Relaxed point defects in Sc2O3 (Ia-3)

Each is one defect in a periodic cell, named by the atoms that it adds and removes. Nearby atoms may have rearranged, and its site needn't be the most stable one. Unless it was free, the lattice is the bulk crystal's, which may come from another functional.

One interstitial F atom (FO48Sc32, charge +3), loosely relaxed in r2SCAN:
81
Lattice="0 0 -9.8357 0 9.8357 0 9.8357 0 0" pbc="T T T"
Sc 4.923 0.006 -9.794
Sc 7.317 2.194 -9.782
Sc 0.016 4.932 -9.786
Sc 2.508 7.7 -9.81
Sc 0.124 9.792 -9.77
O 3.529 1.3 -8.913
O 6.335 3.657 -8.898
O 1.403 6.218 -8.884
O 8.488 8.564 -8.9
O 8.899 1.401 -8.667
O 0.971 3.524 -8.559
O 5.882 6.322 -8.553
O 3.653 3.996 -8.454
O 3.998 8.457 -8.549
O 6.212 0.976 -8.436
O 8.563 5.87 -8.431
O 1.316 8.901 -8.412
Sc 4.928 2.499 -7.728
Sc 0.012 7.358 -7.717
Sc 2.849 0.009 -7.399
Sc 7.722 0.011 -7.412
Sc 2.144 4.936 -7.382
Sc 7.047 4.936 -7.375
Sc 0.009 2.497 -7.066
Sc 4.922 7.376 -7.054
O 1.327 0.966 -6.317
O 8.564 3.98 -6.318
O 3.65 5.877 -6.308
O 6.218 8.893 -6.338
O 4.008 1.414 -6.244
O 5.882 3.541 -6.213
O 0.966 6.338 -6.203
O 8.905 8.452 -6.163
O 8.492 1.275 -5.886
O 1.402 3.644 -5.883
O 6.338 6.217 -5.866
O 3.519 8.568 -5.877
Sc 0.103 9.812 -5.106
Sc 4.904 0.012 -4.97
Sc 2.59 2.197 -5.019
Sc 0.017 4.949 -4.954
Sc 7.325 7.688 -4.972
Sc 7.392 2.804 -4.933
Sc 4.95 4.938 -4.927
Sc 2.492 7.051 -4.933
O 6.255 1.304 -4.013
O 3.567 3.658 -4.004
O 1.359 8.613 -3.951
O 8.488 6.302 -3.939
F 1.048 1.555 -3.697
O 5.837 8.448 -3.663
O 3.61 0.975 -3.564
O 8.953 3.545 -3.644
O 4.005 6.326 -3.637
O 6.25 3.989 -3.544
O 1.344 5.841 -3.546
O 8.516 8.778 -3.233
O 8.772 0.371 -3.094
Sc 4.923 2.508 -2.831
Sc 0.15 7.257 -2.718
Sc 6.739 0.005 -2.465
Sc 2.871 4.938 -2.47
Sc 7.743 4.941 -2.472
Sc 2.203 9.809 -2.424
Sc 0.098 2.652 -2.096
Sc 4.934 7.346 -2.105
O 8.689 0.744 -1.674
O 1.327 4.051 -1.384
O 6.239 5.861 -1.395
O 3.668 8.911 -1.397
O 5.889 1.425 -1.278
O 4.005 3.542 -1.3
O 8.932 6.275 -1.263
O 1.011 8.43 -1.254
O 1.394 1.32 -1.025
O 8.495 3.556 -0.969
O 3.552 6.219 -0.944
O 6.288 8.554 -0.922
Sc 2.498 2.823 -0.006
Sc 4.933 4.946 -0.004
Sc 7.398 7.043 -0.002

One interstitial F atom (FO48Sc32, atomic moments summing to 0.9 μB), loosely relaxed in r2SCAN:
81
Lattice="0 0 -9.8357 0 9.8357 0 9.8357 0 0" pbc="T T T"
Sc 4.938 4.959 -9.826
Sc 2.466 7.769 -9.833
O 3.547 1.327 -8.91
O 6.321 3.665 -8.932
O 1.388 6.236 -8.921
O 8.432 8.559 -8.849
O 8.909 1.429 -8.578
O 0.98 3.547 -8.583
O 8.565 5.781 -8.642
O 3.997 8.485 -8.552
O 6.222 0.988 -8.454
O 3.645 4.022 -8.451
O 5.9 6.364 -8.521
O 1.293 8.923 -8.448
Sc 9.796 7.297 -7.804
Sc 4.948 2.534 -7.74
Sc 2.821 0.04 -7.388
Sc 7.715 0.106 -7.427
Sc 2.13 4.948 -7.388
Sc 7.124 5.025 -7.347
Sc 0.04 2.49 -7.057
Sc 4.925 7.423 -7.03
O 8.546 3.862 -6.375
O 1.329 0.997 -6.3
O 3.635 5.9 -6.323
O 0.995 6.413 -6.258
O 8.334 6.402 -6.279
F 9.151 8.694 -6.285
O 6.31 8.911 -6.314
O 4.012 1.446 -6.221
O 5.873 3.593 -6.219
O 8.459 1.285 -5.855
O 1.379 3.71 -5.887
O 3.565 8.599 -5.87
O 6.195 6.264 -5.749
Sc 9.662 5.094 -5.052
Sc 2.489 2.196 -4.953
Sc 4.945 0.045 -4.931
Sc 7.383 2.822 -4.938
Sc 4.886 4.916 -4.911
Sc 2.471 7.077 -4.923
Sc 7.393 7.739 -4.889
Sc 0.075 0.161 -4.84
O 6.326 1.316 -3.982
O 3.518 3.669 -3.969
O 1.423 8.624 -3.981
O 8.386 6.276 -3.813
O 8.881 3.582 -3.677
O 0.994 1.484 -3.629
O 1.264 5.925 -3.578
O 3.97 6.352 -3.632
O 5.862 8.474 -3.635
O 8.573 8.952 -3.606
O 3.653 0.98 -3.547
O 6.196 3.997 -3.529
Sc 4.929 2.495 -2.803
Sc 0.02 7.416 -2.804
Sc 2.151 0.048 -2.452
Sc 7.043 0.032 -2.476
Sc 7.718 4.934 -2.45
Sc 2.795 4.975 -2.483
Sc 0.002 2.515 -2.142
Sc 4.924 7.406 -2.118
O 1.315 3.988 -1.451
O 8.567 0.958 -1.426
O 6.205 5.896 -1.39
O 3.647 8.94 -1.393
O 5.873 1.424 -1.299
O 3.997 3.576 -1.296
O 8.938 6.356 -1.296
O 0.961 8.487 -1.292
O 8.47 3.641 -0.976
O 6.329 8.585 -0.955
O 1.4 1.319 -0.947
O 3.522 6.25 -0.944
Sc 0.042 4.928 -0.076
Sc 0.018 0.027 -0.006
Sc 4.934 0.035 -0.012
Sc 7.389 2.166 -0.024
Sc 2.485 2.836 -0.025
Sc 7.394 7.044 -0.037

One interstitial F atom (FO48Sc32, charge +2, atomic moments summing to 0.9 μB), loosely relaxed in r2SCAN:
81
Lattice="0 0 -9.8357 0 9.8357 0 9.8357 0 0" pbc="T T T"
O 6.291 3.604 -9.025
O 3.548 1.321 -8.913
O 1.431 6.251 -8.938
O 8.477 8.574 -8.835
O 8.915 1.446 -8.575
O 0.969 3.566 -8.58
O 4.02 8.481 -8.564
O 6.231 0.977 -8.46
O 3.646 4.017 -8.46
O 8.621 5.862 -8.52
O 5.929 6.291 -8.479
O 1.327 8.929 -8.455
Sc 4.917 2.501 -7.768
Sc 0.09 7.358 -7.822
Sc 7.174 4.738 -7.622
Sc 2.834 0.051 -7.393
Sc 7.715 0.101 -7.441
Sc 2.134 4.951 -7.413
Sc 0.06 2.484 -7.065
Sc 4.902 7.467 -7.087
O 8.607 3.961 -6.362
O 3.67 5.914 -6.353
O 1.327 0.972 -6.312
O 5.909 3.643 -6.283
O 6.299 8.898 -6.305
O 4.025 1.46 -6.222
O 7.206 6.321 -6.197
O 0.947 6.383 -6.239
F 9.028 8.512 -6.197
O 8.474 1.29 -5.878
O 1.444 3.68 -5.882
O 3.575 8.607 -5.883
O 6.12 6.385 -5.361
Sc 4.951 0.067 -4.928
Sc 0.089 0.152 -4.856
Sc 2.492 2.142 -4.94
Sc 7.398 2.855 -4.945
Sc 4.776 4.796 -4.936
Sc 0.033 4.964 -4.946
Sc 2.492 7.089 -4.938
Sc 7.432 7.927 -4.781
O 6.345 1.346 -3.996
O 8.471 6.3 -3.988
O 1.432 8.615 -3.996
O 3.491 3.63 -3.946
O 8.907 3.586 -3.665
O 4.003 6.323 -3.663
O 0.984 1.468 -3.635
O 6.197 4.02 -3.574
O 1.314 5.912 -3.558
O 5.884 8.541 -3.595
O 3.667 0.976 -3.545
O 8.611 9 -3.533
Sc 4.945 2.489 -2.8
Sc 0.055 7.423 -2.815
Sc 2.162 0.049 -2.455
Sc 2.82 4.973 -2.46
Sc 7.726 4.969 -2.489
Sc 7.045 0.074 -2.442
Sc 0.019 2.519 -2.127
Sc 4.946 7.406 -2.131
O 8.585 0.978 -1.41
O 1.315 4.011 -1.431
O 6.227 5.906 -1.386
O 3.666 8.936 -1.406
O 5.879 1.423 -1.307
O 4.001 3.574 -1.299
O 8.916 6.364 -1.324
O 0.975 8.489 -1.298
O 1.412 1.327 -0.955
O 8.465 3.675 -0.973
O 3.546 6.259 -0.959
O 6.348 8.589 -0.929
Sc 7.417 2.128 -0.063
Sc 0.049 4.951 -0.074
Sc 0.037 0.043 -0.013
Sc 4.943 0.042 -0.031
Sc 2.482 2.839 -0.027
Sc 4.911 4.96 -0.027
Sc 7.41 7.07 -0.014
Sc 2.494 7.779 -0.034

One interstitial F atom (FO96Sc64, charge -1), relaxed in r2SCAN:
161
Lattice="-9.8357 -9.8357 0 -9.8357 0 -9.8357 0 -9.8357 -9.8357" pbc="T T T"
Sc -19.58 -19.58 -19.58
O -11.208 -11.104 -18.729
O -13.82 -13.357 -18.384
F -18.29 -18.29 -18.29
O -16.07 -15.701 -18.267
Sc -12.654 -14.752 -17.216
Sc -11.961 -9.833 -17.214
Sc -14.76 -12.297 -16.859
Sc -9.773 -7.434 -16.897
O -15.701 -18.268 -16.07
O -16.045 -13.81 -16.145
O -13.474 -10.779 -16.148
O -13.811 -16.145 -16.045
O -10.795 -11.241 -16.029
O -8.523 -8.99 -15.971
O -18.267 -16.07 -15.701
O -13.364 -13.467 -15.693
O -11.212 -8.55 -15.692
Sc -12.296 -16.86 -14.76
Sc -14.758 -14.758 -14.758
Sc -17.216 -12.654 -14.752
Sc -9.837 -4.935 -14.766
Sc -12.305 -11.951 -14.748
Sc -9.855 -9.847 -14.717
Sc -7.389 -7.753 -14.732
O -13.357 -18.384 -13.82
O -16.145 -16.045 -13.811
O -11.229 -13.471 -13.828
O -8.444 -11.14 -13.79
O -13.357 -8.545 -13.826
O -10.779 -16.149 -13.475
O -15.693 -13.364 -13.466
O -13.828 -11.229 -13.47
O -10.771 -6.312 -13.463
O -13.466 -15.694 -13.364
O -18.384 -13.821 -13.357
O -8.545 -13.827 -13.357
O -6.205 -8.903 -13.36
O -8.906 -8.448 -13.415
O -11.137 -10.801 -13.336
Sc -14.752 -17.216 -12.653
Sc -9.836 -12.305 -12.644
Sc -16.859 -14.76 -12.296
Sc -11.95 -14.749 -12.305
Sc -12.644 -9.837 -12.304
Sc -7.729 -9.84 -12.286
Sc -2.796 -9.833 -12.286
Sc -11.944 -4.913 -12.296
Sc -9.833 -17.215 -11.961
Sc -14.749 -12.305 -11.95
Sc -4.913 -12.296 -11.945
Sc -9.835 -7.376 -11.931
O -11.104 -18.729 -11.207
O -8.55 -15.693 -11.212
O -13.471 -13.828 -11.229
O -16.03 -10.795 -11.241
O -6.203 -10.775 -11.232
O -11.12 -8.898 -11.229
O -8.545 -5.858 -11.227
O -10.801 -13.336 -11.137
O -18.729 -11.208 -11.104
O -8.899 -11.23 -11.12
O -13.789 -8.443 -11.139
O -3.986 -8.45 -11.136
O -5.852 -6.32 -11.124
O -10.772 -3.522 -11.121
O -11.241 -16.03 -10.795
O -16.149 -13.474 -10.779
O -6.312 -13.463 -10.771
O -13.336 -11.138 -10.802
O -3.521 -11.121 -10.772
O -8.439 -8.549 -10.759
O -11.232 -6.203 -10.776
Sc -9.847 -14.717 -9.855
Sc -7.434 -16.898 -9.773
Sc -4.935 -14.766 -9.837
Sc -12.305 -12.644 -9.836
Sc -17.215 -11.961 -9.833
Sc -7.375 -11.932 -9.835
Sc -14.717 -9.855 -9.847
Sc -9.835 -9.835 -9.835
Sc -4.923 -9.834 -9.837
Sc -12.285 -7.73 -9.839
Sc -2.478 -7.717 -9.85
Sc -7.377 -7.024 -9.835
Sc -9.837 -4.923 -9.834
Sc -4.92 -4.917 -9.834
Sc -12.286 -2.796 -9.832
O -15.971 -8.523 -8.99
O -8.448 -13.415 -8.905
O -11.23 -11.12 -8.899
O -6.321 -8.545 -8.898
O -13.36 -6.205 -8.903
O -3.533 -6.201 -8.896
O -8.442 -3.668 -8.905
O -15.692 -11.213 -8.551
O -8.99 -15.971 -8.523
O -13.827 -13.358 -8.545
O -5.858 -11.228 -8.545
O -10.759 -8.439 -8.548
O -1.07 -8.408 -8.532
O -8.898 -6.321 -8.545
O -11.14 -13.789 -8.443
O -8.548 -10.76 -8.44
O -13.415 -8.906 -8.447
O -3.669 -8.907 -8.442
O -6.209 -5.858 -8.44
O -11.136 -3.986 -8.45
O -8.533 -1.071 -8.408
Sc -14.732 -7.389 -7.753
Sc -9.84 -12.286 -7.729
Sc -4.92 -7.377 -7.727
Sc -9.85 -2.478 -7.717
Sc -7.753 -14.732 -7.388
Sc -16.898 -9.773 -7.434
Sc -11.931 -9.836 -7.375
Sc -7.024 -9.835 -7.377
Sc -7.727 -4.92 -7.376
Sc -2.801 -4.922 -7.372
Sc -9.835 -7.377 -7.024
Sc -4.933 -2.444 -7.026
O -13.462 -10.772 -6.312
O -8.545 -8.899 -6.321
O -11.124 -5.852 -6.32
O -1.279 -5.868 -6.32
O -6.206 -3.979 -6.311
O -8.904 -13.36 -6.204
O -10.775 -11.232 -6.203
O -5.858 -8.44 -6.209
O -3.98 -6.312 -6.206
O -8.896 -3.532 -6.2
O -6.32 -11.125 -5.852
O -11.227 -8.545 -5.857
O -8.44 -6.21 -5.858
O -3.524 -3.627 -5.858
O -6.32 -1.28 -5.868
Sc -12.296 -11.945 -4.913
Sc -14.766 -9.837 -4.935
Sc -9.834 -9.837 -4.923
Sc -4.917 -9.834 -4.92
Sc -7.376 -7.728 -4.919
Sc -2.444 -7.026 -4.932
Sc -9.834 -4.92 -4.917
Sc -4.915 -4.915 -4.915
Sc -7.372 -2.801 -4.922
O -8.45 -11.136 -3.986
O -6.311 -6.206 -3.98
O -1.388 -3.63 -3.979
O -8.906 -8.443 -3.668
O -5.858 -3.524 -3.626
O -3.98 -1.389 -3.63
O -11.121 -10.772 -3.521
O -6.201 -8.896 -3.532
O -3.626 -5.859 -3.524
Sc -9.833 -12.287 -2.796
Sc -4.921 -7.373 -2.801
Sc -7.717 -9.85 -2.478
Sc -7.026 -4.933 -2.444
O -3.63 -3.98 -1.389
O -5.868 -6.32 -1.279
O -8.408 -8.533 -1.07

One interstitial F atom (FO96Sc64, charge +1), relaxed in r2SCAN:
161
Lattice="-9.8357 -9.8357 0 -9.8357 0 -9.8357 0 -9.8357 -9.8357" pbc="T T T"
O -11.242 -11.135 -18.658
O -13.832 -13.419 -18.428
O -16.049 -15.703 -18.3
Sc -11.983 -9.761 -17.255
Sc -14.675 -12.302 -16.854
Sc -9.823 -7.369 -16.872
O -16.025 -13.831 -16.184
O -13.803 -16.067 -16.086
O -12.695 -13.249 -16.125
O -13.397 -10.704 -16.093
O -8.54 -8.909 -16.134
O -15.677 -18.262 -16.045
F -10.672 -11.197 -16.021
O -18.257 -16.053 -15.703
O -11.212 -8.572 -15.695
O -13.711 -13.216 -15.066
Sc -12.299 -16.858 -14.77
Sc -19.654 -14.756 -14.757
Sc -9.869 -14.733 -14.782
Sc -17.192 -12.64 -14.765
Sc -7.363 -7.741 -14.764
Sc -14.893 -14.889 -14.737
Sc -9.776 -9.728 -14.667
Sc -12.294 -11.828 -14.62
O -13.356 -18.384 -13.824
O -16.205 -16.083 -13.763
O -11.22 -13.416 -13.799
O -8.437 -11.103 -13.813
O -13.345 -8.523 -13.806
O -10.794 -16.124 -13.492
O -15.717 -13.388 -13.453
O -10.761 -6.323 -13.466
O -13.5 -15.727 -13.372
O -18.378 -13.82 -13.363
O -8.556 -13.81 -13.39
O -13.823 -11.146 -13.389
O -11.094 -10.72 -13.355
O -6.197 -8.917 -13.366
O -8.869 -8.416 -13.444
Sc -14.755 -17.242 -12.619
Sc -9.813 -12.297 -12.637
Sc -16.872 -14.745 -12.268
Sc -11.968 -14.736 -12.319
Sc -12.653 -9.798 -12.258
Sc -7.696 -9.842 -12.269
Sc -2.803 -9.84 -12.308
Sc -11.935 -4.917 -12.31
Sc -9.847 -17.204 -11.965
Sc -4.912 -12.3 -11.958
Sc -14.762 -12.294 -11.944
Sc -9.831 -7.368 -11.924
O -11.127 -18.731 -11.233
O -8.56 -15.692 -11.248
O -13.473 -13.808 -11.241
O -16.048 -10.768 -11.231
O -6.188 -10.777 -11.215
O -11.102 -8.899 -11.222
O -8.536 -5.87 -11.23
O -10.777 -13.355 -11.132
O -18.742 -11.226 -11.126
O -8.87 -11.236 -11.118
O -3.976 -8.451 -11.122
O -13.817 -8.44 -11.127
O -5.848 -6.31 -11.11
O -10.772 -3.522 -11.14
O -11.244 -16.03 -10.804
O -16.15 -13.46 -10.763
O -6.316 -13.468 -10.797
O -13.361 -11.123 -10.754
O -3.509 -11.124 -10.777
O -8.427 -8.554 -10.772
O -11.226 -6.214 -10.775
Sc -7.388 -16.862 -9.854
Sc -17.202 -11.928 -9.852
Sc -2.459 -7.703 -9.86
Sc -9.816 -4.937 -9.878
Sc -12.309 -2.817 -9.853
Sc -14.748 -14.749 -9.834
Sc -9.842 -14.75 -9.849
Sc -12.291 -12.646 -9.835
Sc -7.354 -11.954 -9.82
Sc -14.752 -9.839 -9.835
Sc -9.814 -9.846 -9.824
Sc -4.912 -9.842 -9.835
Sc -12.282 -7.766 -9.849
Sc -7.361 -7.037 -9.829
O -13.388 -6.263 -8.98
O -8.438 -13.469 -8.91
O -11.211 -11.131 -8.902
O -6.302 -8.557 -8.892
O -16.153 -8.549 -8.902
O -3.523 -6.2 -8.898
O -8.435 -3.633 -8.919
O -8.903 -16.149 -8.562
O -0.943 -8.424 -8.563
O -8.887 -6.315 -8.555
O -13.814 -13.358 -8.547
O -15.698 -11.226 -8.548
O -5.809 -11.245 -8.524
O -10.764 -8.45 -8.547
O -11.097 -4.007 -8.51
O -11.119 -13.817 -8.445
O -8.521 -10.785 -8.436
O -13.464 -8.906 -8.44
O -3.629 -8.88 -8.449
O -6.207 -5.851 -8.435
O -8.551 -0.947 -8.441
Sc -14.767 -7.382 -7.752
Sc -9.79 -2.519 -7.815
Sc -9.826 -12.302 -7.728
Sc -4.926 -7.361 -7.726
Sc -12.562 -5.062 -7.55
Sc -7.725 -14.753 -7.397
Sc -16.857 -9.838 -7.382
Sc -11.936 -9.846 -7.38
Sc -7.001 -9.85 -7.364
Sc -7.727 -4.928 -7.376
Sc -2.8 -4.914 -7.378
Sc -9.809 -7.403 -7.031
Sc -4.913 -2.457 -7.03
O -11.108 -5.905 -6.358
O -13.459 -10.779 -6.318
O -8.529 -8.907 -6.309
O -1.273 -5.867 -6.319
O -6.22 -3.969 -6.317
O -8.878 -13.364 -6.21
O -10.765 -11.236 -6.211
O -5.85 -8.434 -6.203
O -3.97 -6.311 -6.213
O -8.932 -3.49 -6.231
O -6.261 -11.131 -5.853
O -11.227 -8.556 -5.86
O -8.445 -6.189 -5.855
O -3.525 -3.629 -5.863
O -6.31 -1.28 -5.862
Sc -12.285 -11.949 -4.928
Sc -14.739 -9.843 -4.923
Sc -9.831 -9.84 -4.924
Sc -4.916 -9.807 -4.902
Sc -7.379 -7.719 -4.918
Sc -2.452 -7.021 -4.921
Sc -4.915 -4.913 -4.928
Sc -7.377 -2.798 -4.93
O -8.427 -11.125 -3.987
O -6.307 -6.196 -3.994
O -1.385 -3.635 -3.995
O -8.904 -8.436 -3.636
O -5.864 -3.515 -3.644
O -3.972 -1.398 -3.635
O -11.118 -10.779 -3.529
O -6.214 -8.878 -3.52
O -3.621 -5.847 -3.537
Sc -9.827 -12.298 -2.825
Sc -4.917 -7.364 -2.822
Sc -7.733 -9.829 -2.467
Sc -7.041 -4.917 -2.482
O -3.628 -3.981 -1.418
O -5.879 -6.319 -1.317
O -8.458 -8.547 -0.943
Sc -9.839 -9.83 -0.009
Sc -4.942 -4.928 -0.034
